Relaxed structures from a DFT study of the etch step (*Si)3Si• + FNO(g) → (*Si)3SiF + NO(g) (the dangling bond taking F from FNO) on Si(111), with one F on each top Si atom

They can include metastable forms and reference structures, such as a clean host or a free molecule. Learned potentials proposed many of the starting structures, and made any amorphous part.

A slab (F8H9Si54, net moment 1 μB), relaxed in r2SCAN+rVV10 with the first 27 atoms held:
71
Lattice="11.531 0 0 -5.7655 9.9861 0 0 0 25" pbc="T T F"
H 1.922 1.11 6
H 5.765 1.11 6
H 9.609 1.11 6
H 0 4.438 6
H 3.844 4.438 6
H 7.687 4.438 6
H -1.922 7.767 6
H 1.922 7.767 6
H 5.766 7.767 6
Si 1.922 1.11 7.495
Si 5.765 1.11 7.495
Si 9.609 1.11 7.495
Si 0 4.438 7.495
Si 3.844 4.438 7.495
Si 7.687 4.438 7.495
Si -1.922 7.767 7.495
Si 1.922 7.767 7.495
Si 5.766 7.767 7.495
Si 0 0 8.28
Si 3.844 0 8.28
Si 7.687 0 8.28
Si -1.922 3.329 8.28
Si 1.922 3.329 8.28
Si 5.766 3.329 8.28
Si -3.844 6.657 8.28
Si 0 6.657 8.28
Si 3.844 6.657 8.28
Si 0 0 10.628
Si 7.688 0 10.628
Si -1.922 3.329 10.628
Si 1.924 3.33 10.631
Si 5.763 3.33 10.632
Si -3.842 6.658 10.626
Si -0.001 6.658 10.626
Si 3.844 6.655 10.631
Si -1.922 9.985 10.626
Si 0.002 2.219 11.412
Si 3.844 2.213 11.417
Si 7.687 2.219 11.412
Si -1.921 5.548 11.412
Si 1.918 5.55 11.417
Si 5.771 5.55 11.417
Si -3.842 8.876 11.411
Si 0 8.876 11.411
Si 3.844 8.875 11.412
Si 0 2.219 13.767
Si 3.844 2.222 13.777
Si 7.688 2.218 13.768
Si -1.922 5.548 13.767
Si 1.924 5.546 13.776
Si 5.763 5.546 13.777
Si -3.843 8.876 13.767
Si 0 8.876 13.767
Si 3.844 8.877 13.768
Si 1.922 1.11 14.527
Si 5.767 1.11 14.527
Si 9.61 1.109 14.525
Si 0.001 4.437 14.527
Si 3.844 4.438 14.483
Si 7.688 4.436 14.527
Si -1.921 7.767 14.525
Si 1.923 7.767 14.527
Si 5.766 7.766 14.527
F 1.917 1.109 16.131
F 5.773 1.108 16.131
F 9.611 1.109 16.129
F -0.001 4.432 16.131
F 7.691 4.432 16.131
F -1.92 7.767 16.128
F 1.926 7.771 16.131
F 5.764 7.77 16.131

A slab (F9H9Si54), relaxed in r2SCAN+rVV10 with the first 27 atoms held:
72
Lattice="11.531 0 0 -5.7655 9.9861 0 0 0 25" pbc="T T F"
H 1.922 1.11 6
H 5.765 1.11 6
H 9.609 1.11 6
H 0 4.438 6
H 3.844 4.438 6
H 7.687 4.438 6
H -1.922 7.767 6
H 1.922 7.767 6
H 5.766 7.767 6
Si 1.922 1.11 7.495
Si 5.765 1.11 7.495
Si 9.609 1.11 7.495
Si 0 4.438 7.495
Si 3.844 4.438 7.495
Si 7.687 4.438 7.495
Si -1.922 7.767 7.495
Si 1.922 7.767 7.495
Si 5.766 7.767 7.495
Si 0 0 8.28
Si 3.844 0 8.28
Si 7.687 0 8.28
Si -1.922 3.329 8.28
Si 1.922 3.329 8.28
Si 5.766 3.329 8.28
Si -3.844 6.657 8.28
Si 0 6.657 8.28
Si 3.844 6.657 8.28
Si 0 0 10.628
Si 3.844 0 10.628
Si 7.688 0 10.628
Si -1.922 3.328 10.628
Si 1.923 3.328 10.628
Si 5.766 3.328 10.629
Si -3.843 6.657 10.628
Si 0 6.657 10.627
Si 3.844 6.657 10.628
Si 0.001 2.219 11.413
Si 3.845 2.219 11.415
Si 7.688 2.219 11.415
Si -1.921 5.547 11.413
Si 1.923 5.547 11.412
Si 5.767 5.547 11.414
Si -3.843 8.876 11.414
Si 0.001 8.876 11.412
Si 3.844 8.876 11.414
Si 0 2.219 13.768
Si 3.845 2.219 13.772
Si 7.688 2.219 13.77
Si -1.921 5.548 13.768
Si 1.922 5.548 13.767
Si 5.766 5.547 13.77
Si -3.843 8.876 13.769
Si 0 8.877 13.766
Si 3.844 8.877 13.769
Si 1.922 1.109 14.526
Si 5.767 1.108 14.527
Si 9.61 1.109 14.528
Si 0.002 4.438 14.525
Si 3.844 4.439 14.527
Si 7.689 4.438 14.527
Si -1.92 7.766 14.526
Si 1.921 7.766 14.524
Si 5.766 7.767 14.526
F 1.92 1.109 16.128
F 5.768 1.102 16.129
F 9.613 1.108 16.13
F 0.004 4.437 16.128
F 3.842 4.442 16.13
F 7.691 4.44 16.129
F -1.918 7.767 16.129
F 1.92 7.765 16.127
F 5.767 7.766 16.128
